Relaxed surfaces of InBF4 (Pnma)

Miller indices refer to the conventional cell with roughly a = 9.1 Å, b = 5.6 Å, c = 7.2 Å. A slab's termination, or an adsorbate's site, needn't be the most stable one. Unless it was free, the lattice is the bulk crystal's, which may come from another functional.

A (101) slab (8 B, 32 F and 8 In atoms), relaxed in r2SCAN:
48
Lattice="5.606 0 0 0 11.6196 0 0 0 25.5255" pbc="T T F"
In 1.402 8.223 7.532
F 3.052 6.187 7.8
F 5.357 6.187 7.8
B 4.205 6.499 8.546
F 4.205 7.892 8.786
In 1.402 3.563 8.927
F 0.261 10.536 9.034
F 2.542 10.536 9.034
F 4.205 2.213 9.069
F 1.402 0.889 9.357
B 1.402 11.144 9.595
F 4.205 5.785 9.736
F 1.402 7.662 9.93
B 4.205 2.262 10.447
F 3.055 2.977 10.891
F 5.354 2.977 10.891
F 1.402 5.567 10.905
In 4.205 9.741 10.95
F 4.205 0.999 11.037
F 1.402 10.899 10.987
B 1.402 6.939 11.143
F 0.258 7.294 11.876
F 2.545 7.294 11.876
In 4.205 5.286 12.556
In 1.402 1.347 12.97
F 3.061 10.958 13.649
F 5.348 10.958 13.649
B 4.205 11.313 14.383
F 1.402 5.633 14.489
F 4.205 7.353 14.539
F 4.205 1.066 14.62
F 0.252 3.656 14.635
F 2.551 3.656 14.635
In 1.402 8.511 14.576
B 1.402 4.371 15.078
F 4.205 10.591 15.595
F 1.402 0.847 15.789
B 4.205 7.108 15.931
F 4.205 5.744 16.169
F 1.402 4.419 16.456
F 3.064 7.716 16.492
F 5.345 7.716 16.492
In 4.205 3.069 16.599
F 1.402 10.36 16.74
B 1.402 0.134 16.979
F 0.249 0.445 17.725
F 2.554 0.445 17.725
In 4.205 10.029 17.993

A (210) slab (12 B, 48 F and 12 In atoms), relaxed in r2SCAN with the first 24 atoms held:
72
Lattice="7.2815 0 0 0 14.412 0 0 0 24.0873" pbc="T T F"
F 6.58 7.063 10.692
F 4.342 14.269 10.692
F 5.802 1.595 11.021
F 5.12 8.801 11.021
F 0.415 4.207 11.616
In 4.876 4.216 11.628
F 2.161 5.687 11.627
F 3.225 11.413 11.616
In 6.047 11.422 11.628
F 1.48 12.893 11.627
B 4.984 0.632 11.651
B 5.938 7.838 11.651
B 1.343 4.869 12.436
B 2.298 12.075 12.436
In 1.235 1.285 12.459
F 4.056 1.294 12.471
F 5.12 7.019 12.46
In 2.406 8.491 12.459
F 6.866 8.5 12.471
F 5.802 14.225 12.46
F 2.161 3.906 13.066
F 1.48 11.112 13.066
F 0.701 5.643 13.395
F 2.939 12.849 13.395
F 4.469 4.142 7.404
F 6.453 11.348 7.404
F 5.879 5.953 7.622
F 5.043 13.159 7.622
F 3.185 1.329 8.218
In 5.745 1.45 8.198
F 1.402 2.785 8.169
F 0.456 8.535 8.218
In 5.177 8.656 8.198
F 2.239 9.991 8.169
B 5.11 4.99 8.279
B 5.812 12.196 8.279
B 2.193 1.978 8.983
In 1.349 5.487 8.955
B 1.447 9.184 8.983
In 2.292 12.693 8.955
F 5.98 4.213 9.111
F 4.179 5.643 9.118
F 4.942 11.419 9.111
F 6.743 12.849 9.118
F 1.384 0.988 9.581
F 2.257 8.194 9.581
F 2.8 2.756 9.979
F 0.841 9.962 9.979
F 6.441 2.745 14.108
F 4.481 9.951 14.108
F 5.024 4.513 14.506
F 5.898 11.719 14.506
F 2.34 1.287 14.976
F 3.102 7.063 14.969
F 1.301 8.493 14.976
F 0.539 14.269 14.969
In 4.989 0.013 15.132
B 5.834 3.523 15.104
In 5.933 7.219 15.132
B 5.088 10.729 15.104
B 1.47 0.511 15.808
B 2.171 7.717 15.808
F 5.043 2.716 15.918
In 2.105 4.051 15.889
F 6.825 4.172 15.869
F 5.88 9.922 15.918
In 1.536 11.257 15.889
F 4.097 11.378 15.869
F 1.402 6.753 16.465
F 2.238 13.959 16.465
F 0.828 1.358 16.683
F 2.813 8.564 16.683

A (001) slab (8 B, 32 F and 8 In atoms), relaxed in r2SCAN:
48
Lattice="5.606 0 0 0 9.0551 0 0 0 28.0722" pbc="T T F"
F 4.205 6.071 7.268
F 4.205 3.888 8.001
In 1.402 7.394 8.033
F 3.052 0.636 8.364
F 5.357 0.636 8.364
B 4.205 5.223 8.359
In 1.402 2.804 9.092
B 4.205 0.509 9.159
F 3.054 5.494 9.16
F 5.355 5.494 9.16
F 4.205 8.307 9.768
F 4.205 1.531 10.126
F 1.402 7.605 10.638
F 1.402 0.822 11.026
B 1.402 8.616 11.62
F 0.257 3.697 11.654
F 2.546 3.697 11.654
In 4.205 6.228 11.663
F 0.257 8.47 12.424
F 2.546 8.47 12.424
B 1.402 3.858 12.47
In 4.205 1.711 12.826
F 1.402 5.124 13.04
F 1.402 2.861 13.453
F 4.205 6.194 14.62
F 4.205 3.931 15.032
In 1.402 7.344 15.246
F 3.06 0.585 15.648
F 5.349 0.585 15.648
B 4.205 5.197 15.602
In 1.402 2.827 16.41
F 3.06 5.358 16.418
F 5.349 5.358 16.418
B 4.205 0.439 16.452
F 4.205 8.233 17.046
F 4.205 1.45 17.434
F 1.402 7.525 17.946
F 1.402 0.748 18.304
F 0.251 3.561 18.912
F 2.552 3.561 18.912
B 1.402 8.546 18.913
In 4.205 6.251 18.98
B 1.402 3.833 19.714
F 0.249 8.419 19.708
F 2.554 8.419 19.708
In 4.205 1.661 20.039
F 1.402 5.167 20.071
F 1.402 2.984 20.804

A (102) slab (16 B, 64 F and 16 In atoms), relaxed in r2SCAN:
96
Lattice="5.606 0 0 0 19.5192 0 0 0 29.038" pbc="T T F"
F 3.049 12.449 7.387
F 5.36 12.449 7.387
F 4.205 8.545 7.618
In 1.402 14.643 7.704
In 1.402 10.014 7.936
B 4.205 12.595 8.178
F 4.205 13.903 8.71
B 4.205 8.169 8.95
F 4.205 6.8 9.121
F 4.205 11.64 9.186
F 3.053 8.727 9.586
F 5.356 8.727 9.586
F 0.264 16.324 9.651
F 2.539 16.324 9.651
F 1.402 13.391 9.851
F 1.402 11.124 10.268
B 1.402 16.71 10.393
In 1.402 6.01 10.499
F 3.054 3.873 10.551
F 5.355 3.873 10.551
F 1.402 18.067 10.635
F 4.205 19.471 10.812
B 1.402 12.4 10.86
In 1.402 1.306 10.988
B 4.205 3.997 11.346
In 4.205 15.008 11.368
F 0.26 12.547 11.65
F 2.543 12.547 11.65
F 1.402 15.999 11.614
In 4.205 10.251 11.782
F 4.205 5.278 11.944
B 4.205 19.089 12.135
F 4.205 3.002 12.324
F 4.205 17.702 12.298
F 0.256 7.892 12.638
F 2.547 7.892 12.638
F 3.056 0.106 12.783
F 5.353 0.106 12.783
F 1.402 4.906 12.951
B 1.402 8.334 13.34
F 1.402 2.644 13.42
F 1.402 9.719 13.426
B 1.402 3.935 13.953
In 1.402 17.429 14.165
In 4.205 6.435 14.348
F 3.059 15.164 14.278
F 5.35 15.164 14.278
F 4.205 11.518 14.423
F 1.402 7.749 14.615
In 1.402 12.831 14.69
F 0.256 4.103 14.76
F 2.547 4.103 14.76
In 4.205 1.838 14.873
B 4.205 15.332 15.085
F 4.205 9.548 15.612
F 4.205 16.623 15.618
B 4.205 10.933 15.698
F 4.205 14.361 16.087
F 0.253 19.16 16.255
F 2.55 19.16 16.255
F 3.059 11.375 16.4
F 5.35 11.375 16.4
F 1.402 1.564 16.74
F 1.402 16.265 16.714
B 1.402 0.178 16.903
F 1.402 13.989 17.094
In 1.402 9.016 17.256
F 4.205 3.268 17.425
F 3.063 6.72 17.388
F 5.346 6.72 17.388
In 1.402 4.259 17.67
B 1.402 15.27 17.692
In 4.205 17.961 18.05
B 4.205 6.867 18.178
F 1.402 19.315 18.226
F 4.205 1.199 18.403
In 4.205 13.257 18.539
F 0.251 15.393 18.487
F 2.552 15.393 18.487
B 4.205 2.557 18.645
F 4.205 8.143 18.77
F 4.205 5.876 19.187
F 3.067 2.943 19.387
F 5.342 2.943 19.387
F 0.25 10.54 19.452
F 2.553 10.54 19.452
F 1.402 7.626 19.852
F 1.402 12.466 19.917
B 1.402 11.097 20.088
F 1.402 5.363 20.328
B 1.402 6.672 20.86
In 4.205 9.252 21.102
In 4.205 4.623 21.334
F 1.402 10.722 21.42
F 0.246 6.818 21.651
F 2.557 6.818 21.651
